Relaxed structures from a DFT study of interstitial Si at the Si core of the Frank partial of vacancy type in SiC (P63mc)

They can include metastable forms and reference structures, such as a clean host or a free molecule. Learned potentials proposed many of the starting structures, and made any amorphous part.

The host alone in the dipole's cell (360 C and 360 Si atoms), relaxed in r2SCAN:
720
Lattice="15.9459 -19.0004 0.0069 16.0182 19.0004 0.1043 0 0 12.3107" pbc="T T T"
Si 19.473 -8.435 0.049
C 21.252 -8.998 0.052
C 14.196 -6.488 0.05
C 19.481 -6.547 0.072
Si 15.982 -5.93 0.069
Si 21.236 -5.867 0.075
C 16.031 -4.059 0.106
C 21.253 -4 0.095
C 10.71 -3.707 0.068
Si 17.795 -3.438 0.111
Si 12.55 -3.336 0.104
C 8.989 2.863 0.12
Si 21.249 3.991 0.147
C 10.689 5.603 0.117
Si 7.117 5.745 0.066
C 16.011 5.93 0.124
C 21.276 5.852 0.107
Si 12.458 6.374 0.12
Si 17.771 6.571 0.116
C 7.126 7.652 0.064
C 12.468 8.252 0.097
C 17.768 8.464 0.091
Si 10.659 8.68 0.087
Si 15.991 9.078 0.091
C 10.663 10.561 0.065
C 17.874 -1.565 0.151
C 12.693 -1.511 0.188
Si 10.982 -0.87 0.237
Si 16.134 -0.935 0.162
Si 21.359 -0.914 0.152
C 16.127 0.93 0.195
Si 14.391 1.55 0.209
Si 19.54 1.551 0.224
C 14.295 3.409 0.164
C 19.493 3.422 0.157
Si 10.734 3.744 0.155
Si 16.033 4.056 0.154
C 11.044 0.918 0.295
C 21.277 0.916 0.305
Si 9.224 1.023 0.399
Si 6.354 0.231 1.223
C 4.491 -0.357 1.344
C 25.257 0.461 1.345
C 7.998 -3.316 1.406
C 2.626 -2.901 1.443
Si 4.456 -2.305 1.417
Si 0.787 0.324 1.423
C 16.781 -16.753 1.468
C 18.616 -14.201 1.519
C 13.232 -14.037 1.499
Si 15.031 -13.488 1.512
Si 20.405 -13.519 1.547
C 15.041 -11.569 1.542
C 9.73 -11.097 1.518
Si 13.285 -10.821 1.536
C 7.945 -8.384 1.501
Si 11.514 -8.145 1.538
C 6.164 -5.672 1.476
Si 7.97 -5.222 1.462
Si 24.228 -1.104 1.539
C 30.891 -0.306 1.535
Si 27.184 0.532 1.478
C 6.348 2.285 1.479
Si 2.663 2.877 1.468
C 20.401 -11.589 1.574
Si 18.607 -10.997 1.561
C 18.598 -9.097 1.581
C 13.265 -8.929 1.555
C 23.924 -8.749 1.601
Si 16.829 -8.457 1.577
Si 22.118 -8.307 1.596
C 16.844 -6.568 1.604
C 22.118 -6.439 1.611
C 11.52 -6.264 1.556
Si 18.61 -5.937 1.614
Si 13.34 -5.831 1.592
Si 23.865 -5.712 1.601
C 18.647 -4.064 1.643
C 13.399 -3.982 1.639
C 23.844 -3.892 1.598
Si 20.397 -3.405 1.643
Si 9.817 -3.01 1.61
Si 25.497 -2.978 1.592
C 29.108 -2.934 1.565
C 27.364 2.522 1.561
Si 29.186 3.027 1.574
Si 8.038 3.306 1.632
Si 23.877 3.801 1.577
C 8.029 5.217 1.618
C 23.933 5.648 1.588
Si 25.754 6.005 1.601
Si 9.777 6.095 1.647
Si 20.415 6.51 1.643
C 9.797 7.979 1.629
Si 7.982 8.372 1.606
C 15.123 8.422 1.635
C 20.417 8.392 1.621
Si 23.994 8.726 1.608
Si 13.329 8.94 1.631
Si 18.655 9.078 1.625
C 13.319 10.84 1.608
C 18.641 10.977 1.606
Si 11.51 11.297 1.602
Si 22.202 11.417 1.602
Si 16.857 11.634 1.604
C 11.495 13.213 1.589
C 16.84 13.556 1.582
Si 13.216 14.087 1.58
Si 18.638 14.174 1.575
Si 14.97 16.755 1.553
Si 15.183 -3.418 1.65
C 15.279 -1.554 1.699
C 20.492 -1.544 1.684
Si 13.552 -0.915 1.725
Si 18.733 -0.937 1.695
Si 16.96 1.562 1.733
C 11.68 3.32 1.706
C 16.897 3.438 1.697
C 22.093 3.36 1.691
Si 13.411 3.989 1.697
Si 18.642 4.056 1.692
C 13.372 5.84 1.664
C 18.641 5.932 1.659
Si 15.126 6.536 1.659
C 9.951 -1.179 1.805
C 13.57 0.926 1.758
C 18.697 0.927 1.753
Si 11.83 1.506 1.809
Si 22.168 1.515 1.883
C 8.765 -0.069 2.046
C 7.282 -0.558 2.611
Si 24.478 1.276 2.831
Si 7.18 -2.509 2.9
Si 3.564 0.306 2.916
C 14.039 -16.691 3.003
Si 15.872 -16.098 3.012
C 15.912 -14.172 3.046
Si 12.381 -13.296 3.043
Si 8.847 -7.847 3.04
C 8.832 -5.947 3.018
Si 5.312 -4.946 3.007
C 5.345 -3.002 2.966
C 1.716 -0.324 2.952
C 28.058 -0.269 3.039
C 3.585 2.237 2.998
Si 5.403 2.908 3.026
Si 17.712 -13.556 3.061
C 17.716 -11.637 3.093
C 12.383 -11.383 3.07
Si 15.942 -10.969 3.087
Si 21.264 -10.886 3.121
Si 10.637 -10.567 3.06
C 15.935 -9.074 3.109
C 21.252 -8.998 3.129
C 10.6 -8.676 3.07
Si 14.178 -8.365 3.101
Si 19.473 -8.435 3.126
Si 24.798 -8.043 3.141
C 14.196 -6.488 3.128
C 19.481 -6.547 3.15
C 24.8 -6.171 3.138
Si 15.982 -5.93 3.146
Si 10.661 -5.57 3.095
Si 26.521 -5.269 3.134
C 10.71 -3.707 3.145
Si 22.991 -3.318 3.136
C 26.493 -3.339 3.128
Si 28.157 -2.334 3.099
C 23.156 -1.421 3.11
Si 29.959 0.356 3.071
C 24.698 3.094 3.094
Si 26.543 3.326 3.111
C 5.382 4.87 3.079
C 26.601 5.249 3.135
Si 7.117 5.745 3.144
Si 23.074 6.331 3.139
C 7.126 7.652 3.142
C 23.077 8.206 3.145
C 10.663 10.561 3.143
C 21.304 10.848 3.143
C 15.974 10.981 3.147
Si 14.174 11.552 3.142
Si 19.538 11.588 3.141
C 14.146 13.494 3.122
C 19.528 13.508 3.119
Si 15.928 14.188 3.117
C 15.902 16.117 3.095
Si 17.726 16.751 3.083
Si 21.236 -5.867 3.153
C 16.031 -4.059 3.183
C 21.253 -4 3.173
Si 17.795 -3.438 3.189
Si 12.55 -3.336 3.182
C 17.874 -1.565 3.229
Si 16.134 -0.935 3.24
Si 21.359 -0.914 3.229
C 8.989 2.863 3.197
C 14.295 3.409 3.241
C 19.493 3.422 3.235
Si 10.734 3.744 3.232
Si 21.249 3.991 3.225
Si 16.033 4.056 3.232
C 10.689 5.603 3.194
C 16.011 5.93 3.202
C 21.276 5.852 3.184
Si 12.458 6.374 3.197
Si 17.771 6.571 3.194
C 12.468 8.252 3.175
C 17.768 8.464 3.169
Si 10.659 8.68 3.165
Si 21.321 8.958 3.156
Si 15.991 9.078 3.169
C 12.693 -1.511 3.265
Si 10.982 -0.87 3.314
C 16.127 0.93 3.272
Si 14.391 1.55 3.286
Si 19.541 1.551 3.301
C 11.044 0.918 3.373
C 21.277 0.916 3.383
Si 9.224 1.023 3.476
Si 6.354 0.231 4.3
C 4.491 -0.357 4.421
C 25.257 0.461 4.423
C 16.781 -16.753 4.545
Si 7.97 -5.222 4.539
C 7.998 -3.316 4.483
C 2.626 -2.901 4.52
Si 4.456 -2.305 4.494
Si 0.787 0.324 4.501
Si 2.663 2.877 4.546
C 18.616 -14.201 4.597
C 13.232 -14.037 4.577
Si 15.031 -13.488 4.59
Si 20.405 -13.519 4.625
C 15.041 -11.569 4.62
C 9.73 -11.097 4.595
Si 18.607 -10.997 4.639
Si 13.285 -10.821 4.613
C 13.265 -8.929 4.632
C 7.945 -8.384 4.578
Si 11.514 -8.145 4.616
C 11.52 -6.264 4.634
C 6.164 -5.672 4.553
C 29.108 -2.934 4.643
Si 24.228 -1.104 4.617
C 30.891 -0.306 4.613
Si 27.184 0.532 4.555
C 6.348 2.285 4.556
C 27.364 2.522 4.639
Si 14.97 16.755 4.631
C 20.401 -11.589 4.651
C 18.598 -9.097 4.659
C 23.924 -8.749 4.678
Si 16.83 -8.457 4.655
Si 22.118 -8.307 4.674
C 16.844 -6.568 4.682
C 22.118 -6.439 4.688
Si 18.61 -5.937 4.692
Si 13.34 -5.831 4.669
Si 23.865 -5.712 4.678
C 18.647 -4.064 4.721
C 13.399 -3.982 4.717
C 23.844 -3.892 4.675
Si 15.183 -3.418 4.728
Si 20.397 -3.405 4.72
Si 9.817 -3.01 4.688
Si 25.497 -2.978 4.67
Si 29.186 3.027 4.651
Si 8.038 3.306 4.71
Si 23.877 3.801 4.655
C 8.029 5.217 4.696
C 23.933 5.648 4.666
C 13.372 5.84 4.741
C 18.641 5.932 4.736
Si 25.754 6.005 4.678
Si 9.777 6.095 4.725
Si 15.126 6.536 4.736
Si 20.415 6.51 4.721
C 9.797 7.979 4.706
Si 7.982 8.372 4.683
C 15.123 8.422 4.712
C 20.417 8.392 4.699
Si 23.994 8.726 4.686
Si 13.329 8.94 4.709
Si 18.655 9.078 4.703
C 13.319 10.84 4.685
C 18.641 10.977 4.684
Si 11.51 11.297 4.679
Si 22.202 11.417 4.679
Si 16.857 11.634 4.681
C 11.495 13.213 4.666
C 16.84 13.556 4.66
Si 13.216 14.087 4.658
Si 18.638 14.174 4.653
C 15.279 -1.554 4.777
C 20.492 -1.544 4.762
Si 13.552 -0.915 4.803
Si 18.733 -0.937 4.772
C 13.57 0.926 4.835
C 18.698 0.927 4.83
Si 16.96 1.562 4.811
C 11.68 3.32 4.784
C 16.897 3.438 4.774
C 22.093 3.36 4.768
Si 13.411 3.989 4.775
Si 18.642 4.056 4.769
C 9.951 -1.179 4.882
Si 11.83 1.506 4.886
Si 22.168 1.515 4.961
C 8.765 -0.068 5.124
C 7.282 -0.558 5.688
Si 24.478 1.276 5.909
C 5.345 -3.002 6.044
Si 7.18 -2.509 5.977
C 1.716 -0.324 6.03
Si 3.564 0.306 5.994
C 14.039 -16.691 6.081
Si 15.872 -16.098 6.09
C 15.912 -14.172 6.124
Si 17.712 -13.556 6.139
Si 12.381 -13.296 6.121
C 12.383 -11.383 6.148
Si 10.637 -10.567 6.137
C 10.6 -8.676 6.148
Si 8.847 -7.847 6.117
C 8.832 -5.948 6.096
Si 5.312 -4.946 6.084
C 28.058 -0.269 6.116
Si 29.959 0.356 6.149
C 3.585 2.237 6.076
Si 5.403 2.908 6.104
C 17.716 -11.637 6.171
Si 15.942 -10.969 6.164
Si 21.264 -10.886 6.199
C 15.935 -9.074 6.186
C 21.252 -8.998 6.207
Si 14.178 -8.365 6.179
Si 19.473 -8.435 6.204
Si 24.798 -8.043 6.218
C 14.196 -6.488 6.206
C 19.481 -6.547 6.227
C 24.8 -6.171 6.216
Si 15.982 -5.93 6.224
Si 21.236 -5.867 6.23
Si 10.661 -5.57 6.173
Si 26.521 -5.27 6.212
C 10.71 -3.707 6.223
Si 22.991 -3.318 6.214
C 26.493 -3.339 6.205
Si 28.157 -2.334 6.177
C 23.156 -1.421 6.188
C 24.698 3.094 6.172
Si 26.543 3.326 6.188
C 5.382 4.87 6.157
C 26.601 5.249 6.213
Si 7.117 5.745 6.222
Si 23.074 6.331 6.217
C 7.126 7.652 6.22
C 23.077 8.206 6.223
C 17.768 8.464 6.246
Si 10.659 8.68 6.242
Si 21.321 8.958 6.233
Si 15.991 9.078 6.246
C 10.663 10.561 6.22
C 21.304 10.848 6.221
C 15.974 10.981 6.224
Si 14.174 11.552 6.22
Si 19.538 11.588 6.219
C 14.146 13.494 6.2
C 19.528 13.508 6.196
Si 15.928 14.188 6.195
C 15.902 16.117 6.172
Si 17.726 16.751 6.161
C 16.031 -4.059 6.261
C 21.253 -4 6.25
Si 17.795 -3.438 6.266
Si 12.55 -3.336 6.26
C 17.874 -1.565 6.307
C 12.693 -1.511 6.343
Si 16.134 -0.935 6.317
Si 21.359 -0.914 6.307
C 16.127 0.93 6.35
C 8.989 2.863 6.275
C 14.295 3.409 6.319
C 19.493 3.422 6.313
Si 10.734 3.744 6.31
Si 21.249 3.991 6.303
Si 16.033 4.056 6.309
C 10.689 5.603 6.272
C 16.011 5.93 6.279
C 21.276 5.852 6.262
Si 12.458 6.374 6.275
Si 17.771 6.571 6.271
C 12.468 8.252 6.252
Si 10.982 -0.87 6.392
Si 14.391 1.55 6.364
Si 19.541 1.551 6.379
C 11.044 0.918 6.451
C 21.277 0.916 6.461
Si 9.224 1.023 6.554
Si 6.354 0.231 7.378
C 4.491 -0.357 7.499
C 25.257 0.461 7.5
C 16.781 -16.753 7.623
C 6.164 -5.672 7.631
Si 7.97 -5.222 7.617
C 7.998 -3.316 7.561
C 2.626 -2.901 7.598
Si 4.456 -2.305 7.572
Si 0.787 0.324 7.579
Si 27.184 0.532 7.633
C 6.348 2.285 7.634
Si 2.663 2.877 7.623
C 18.616 -14.201 7.674
C 13.232 -14.037 7.655
Si 15.031 -13.488 7.667
Si 20.405 -13.519 7.703
C 15.041 -11.569 7.697
C 20.401 -11.589 7.729
C 9.73 -11.097 7.673
Si 18.607 -10.997 7.717
Si 13.285 -10.821 7.691
C 18.598 -9.097 7.736
C 13.265 -8.929 7.71
Si 16.83 -8.457 7.732
C 7.945 -8.384 7.656
Si 11.514 -8.145 7.694
C 11.52 -6.264 7.712
Si 13.34 -5.831 7.747
Si 25.497 -2.978 7.747
C 29.108 -2.934 7.721
Si 24.228 -1.104 7.694
C 30.891 -0.306 7.691
C 27.364 2.522 7.717
Si 29.186 3.027 7.729
Si 23.877 3.801 7.732
C 23.933 5.648 7.743
C 11.495 13.213 7.744
C 16.84 13.556 7.737
Si 13.216 14.087 7.736
Si 18.638 14.174 7.731
Si 14.97 16.755 7.708
C 23.924 -8.749 7.756
Si 22.118 -8.307 7.751
C 16.844 -6.568 7.76
C 22.118 -6.439 7.766
Si 18.61 -5.937 7.77
Si 23.865 -5.712 7.756
C 18.647 -4.064 7.798
C 13.399 -3.982 7.794
C 23.844 -3.892 7.753
Si 15.183 -3.418 7.806
Si 20.397 -3.405 7.798
Si 9.817 -3.01 7.765
C 20.492 -1.544 7.84
Si 18.733 -0.937 7.85
Si 8.038 3.306 7.788
C 22.093 3.36 7.846
Si 18.642 4.056 7.847
C 8.029 5.217 7.774
C 13.372 5.84 7.819
C 18.641 5.932 7.814
Si 25.754 6.005 7.756
Si 9.777 6.095 7.802
Si 15.126 6.536 7.814
Si 20.415 6.51 7.799
C 9.797 7.979 7.784
Si 7.982 8.372 7.761
C 15.123 8.422 7.79
C 20.417 8.392 7.777
Si 23.994 8.726 7.763
Si 13.329 8.94 7.787
Si 18.655 9.078 7.781
C 13.319 10.84 7.763
C 18.641 10.977 7.761
Si 11.51 11.297 7.757
Si 22.202 11.417 7.757
Si 16.857 11.634 7.759
C 15.279 -1.554 7.854
Si 13.552 -0.915 7.88
C 13.57 0.926 7.913
C 18.698 0.927 7.908
Si 16.96 1.562 7.888
C 11.68 3.32 7.861
C 16.897 3.438 7.852
Si 13.411 3.989 7.853
C 9.951 -1.179 7.96
Si 11.83 1.506 7.964
Si 22.168 1.515 8.038
C 8.765 -0.069 8.202
C 7.282 -0.558 8.766
Si 24.478 1.276 8.986
C 5.345 -3.002 9.122
Si 7.18 -2.509 9.055
C 1.716 -0.324 9.108
Si 3.564 0.306 9.071
C 14.039 -16.691 9.159
Si 15.872 -16.098 9.168
C 15.912 -14.172 9.201
Si 17.712 -13.556 9.217
Si 12.381 -13.296 9.199
C 17.716 -11.637 9.248
C 12.383 -11.383 9.225
Si 15.942 -10.969 9.242
Si 10.637 -10.567 9.215
C 10.6 -8.676 9.226
Si 8.847 -7.847 9.195
C 8.832 -5.947 9.174
Si 5.312 -4.946 9.162
C 28.058 -0.269 9.194
Si 29.959 0.356 9.227
C 3.585 2.237 9.154
Si 5.403 2.908 9.181
C 24.698 3.094 9.25
C 5.382 4.87 9.235
Si 17.726 16.751 9.238
Si 21.264 -10.886 9.277
C 15.935 -9.074 9.264
C 21.252 -8.998 9.285
Si 14.178 -8.365 9.256
Si 19.473 -8.435 9.282
Si 24.798 -8.043 9.296
C 14.196 -6.488 9.283
C 19.481 -6.547 9.305
C 24.8 -6.171 9.294
Si 15.982 -5.93 9.302
Si 21.236 -5.867 9.308
Si 10.661 -5.57 9.25
Si 26.521 -5.269 9.29
C 16.031 -4.059 9.339
C 21.253 -4 9.328
C 10.71 -3.707 9.301
Si 17.795 -3.438 9.344
Si 12.55 -3.336 9.337
Si 22.991 -3.317 9.291
C 26.493 -3.339 9.283
Si 28.157 -2.334 9.255
C 23.156 -1.421 9.266
Si 26.543 3.326 9.266
C 26.601 5.249 9.29
C 10.689 5.603 9.35
Si 7.117 5.745 9.299
C 21.276 5.852 9.34
Si 23.074 6.331 9.294
Si 17.771 6.571 9.349
C 7.126 7.652 9.298
C 23.077 8.206 9.301
C 12.468 8.252 9.33
C 17.768 8.464 9.324
Si 10.659 8.68 9.32
Si 21.321 8.958 9.311
Si 15.991 9.078 9.324
C 10.663 10.561 9.298
C 21.304 10.848 9.298
C 15.974 10.981 9.302
Si 14.174 11.552 9.298
Si 19.538 11.588 9.296
C 14.146 13.494 9.278
C 19.528 13.508 9.274
Si 15.928 14.188 9.273
C 15.902 16.117 9.25
C 17.874 -1.565 9.384
C 12.693 -1.511 9.421
Si 16.134 -0.935 9.395
Si 21.359 -0.914 9.385
C 16.127 0.93 9.428
Si 14.391 1.55 9.442
C 8.989 2.863 9.353
C 14.295 3.409 9.397
C 19.493 3.422 9.39
Si 10.734 3.744 9.388
Si 21.249 3.991 9.38
Si 16.033 4.056 9.387
C 16.011 5.93 9.357
Si 12.458 6.374 9.353
Si 10.982 -0.87 9.47
C 11.044 0.918 9.528
C 21.277 0.916 9.538
Si 19.541 1.551 9.457
Si 9.224 1.023 9.632
Si 6.354 0.231 10.455
C 7.998 -3.316 10.639
Si 4.456 -2.305 10.65
C 4.491 -0.357 10.577
C 25.257 0.461 10.578
C 16.781 -16.753 10.701
C 13.232 -14.037 10.732
Si 15.031 -13.488 10.745
C 7.945 -8.384 10.734
C 6.164 -5.672 10.709
Si 7.97 -5.222 10.694
C 2.626 -2.901 10.676
Si 0.787 0.324 10.656
Si 27.184 0.532 10.711
C 6.348 2.285 10.712
Si 2.663 2.877 10.701
C 18.616 -14.201 10.752
Si 20.405 -13.519 10.78
C 15.041 -11.569 10.775
C 20.401 -11.589 10.807
C 9.73 -11.097 10.751
Si 18.607 -10.997 10.794
Si 13.285 -10.821 10.769
C 18.598 -9.097 10.814
C 13.265 -8.929 10.787
C 23.924 -8.749 10.834
Si 16.83 -8.457 10.81
Si 22.118 -8.307 10.829
Si 11.514 -8.145 10.771
C 16.844 -6.568 10.837
C 22.118 -6.439 10.844
C 11.52 -6.264 10.789
Si 18.61 -5.937 10.847
Si 13.34 -5.831 10.825
Si 23.865 -5.712 10.834
C 23.844 -3.892 10.831
Si 9.817 -3.01 10.843
Si 25.497 -2.978 10.825
C 29.108 -2.934 10.799
Si 24.228 -1.104 10.772
C 30.891 -0.306 10.769
C 27.364 2.522 10.794
Si 29.186 3.027 10.807
Si 23.878 3.801 10.81
C 23.933 5.648 10.821
Si 25.754 6.005 10.834
Si 7.982 8.372 10.839
Si 23.994 8.726 10.841
C 13.319 10.84 10.841
C 18.641 10.977 10.839
Si 11.51 11.297 10.835
Si 22.202 11.417 10.835
Si 16.857 11.634 10.837
C 11.495 13.213 10.822
C 16.84 13.556 10.815
Si 13.216 14.087 10.813
Si 18.638 14.174 10.808
Si 14.97 16.755 10.786
C 18.647 -4.064 10.876
C 13.399 -3.982 10.872
Si 15.183 -3.418 10.883
Si 20.397 -3.405 10.876
C 15.279 -1.554 10.932
C 20.492 -1.544 10.917
Si 18.733 -0.937 10.928
Si 8.038 3.306 10.865
C 11.68 3.32 10.939
C 16.897 3.438 10.93
C 22.093 3.36 10.924
Si 13.411 3.989 10.93
Si 18.642 4.056 10.925
C 8.029 5.217 10.851
C 13.372 5.84 10.897
C 18.641 5.932 10.892
Si 9.777 6.095 10.88
Si 15.126 6.536 10.892
Si 20.415 6.51 10.876
C 9.797 7.979 10.862
C 15.123 8.422 10.868
C 20.417 8.392 10.854
Si 13.329 8.94 10.864
Si 18.655 9.078 10.858
C 9.951 -1.179 11.038
Si 13.552 -0.915 10.958
C 13.57 0.926 10.991
C 18.697 0.927 10.985
Si 11.83 1.506 11.042
Si 16.96 1.562 10.966
Si 22.168 1.515 11.116
C 8.765 -0.069 11.279
C 7.282 -0.558 11.843
Si 7.18 -2.509 12.133
Si 3.564 0.306 12.149
Si 24.478 1.276 12.064
C 14.039 -16.691 12.236
Si 15.872 -16.098 12.245
Si 5.312 -4.946 12.24
C 5.345 -3.002 12.199
C 1.716 -0.324 12.185
C 3.585 2.237 12.231
C 15.912 -14.172 12.279
Si 17.712 -13.556 12.294
Si 12.381 -13.296 12.276
C 17.716 -11.637 12.326
C 12.383 -11.383 12.303
Si 15.942 -10.969 12.32
Si 10.637 -10.567 12.293
C 15.935 -9.074 12.342
C 10.6 -8.676 12.303
Si 14.178 -8.365 12.334
Si 8.847 -7.847 12.273
C 8.832 -5.947 12.251
Si 10.661 -5.57 12.328
Si 28.157 -2.334 12.332
C 23.156 -1.421 12.343
C 28.058 -0.269 12.272
Si 29.959 0.356 12.304
Si 5.403 2.907 12.259
C 24.698 3.094 12.327
Si 26.543 3.326 12.344
C 5.382 4.87 12.312
C 15.902 16.117 12.328
Si 17.726 16.751 12.316
Si 21.264 -10.886 12.354
Si 24.798 -8.043 12.374
C 24.8 -6.171 12.371
Si 26.521 -5.27 12.367
Si 22.991 -3.317 12.369
C 26.493 -3.339 12.361
C 26.601 5.249 12.368
Si 23.074 6.331 12.372
C 23.077 8.206 12.378
Si 21.321 8.958 12.389
C 21.304 10.848 12.376
C 15.974 10.981 12.38
Si 14.174 11.552 12.375
Si 19.538 11.588 12.374
C 14.146 13.494 12.355
C 19.528 13.508 12.352
Si 15.928 14.188 12.35
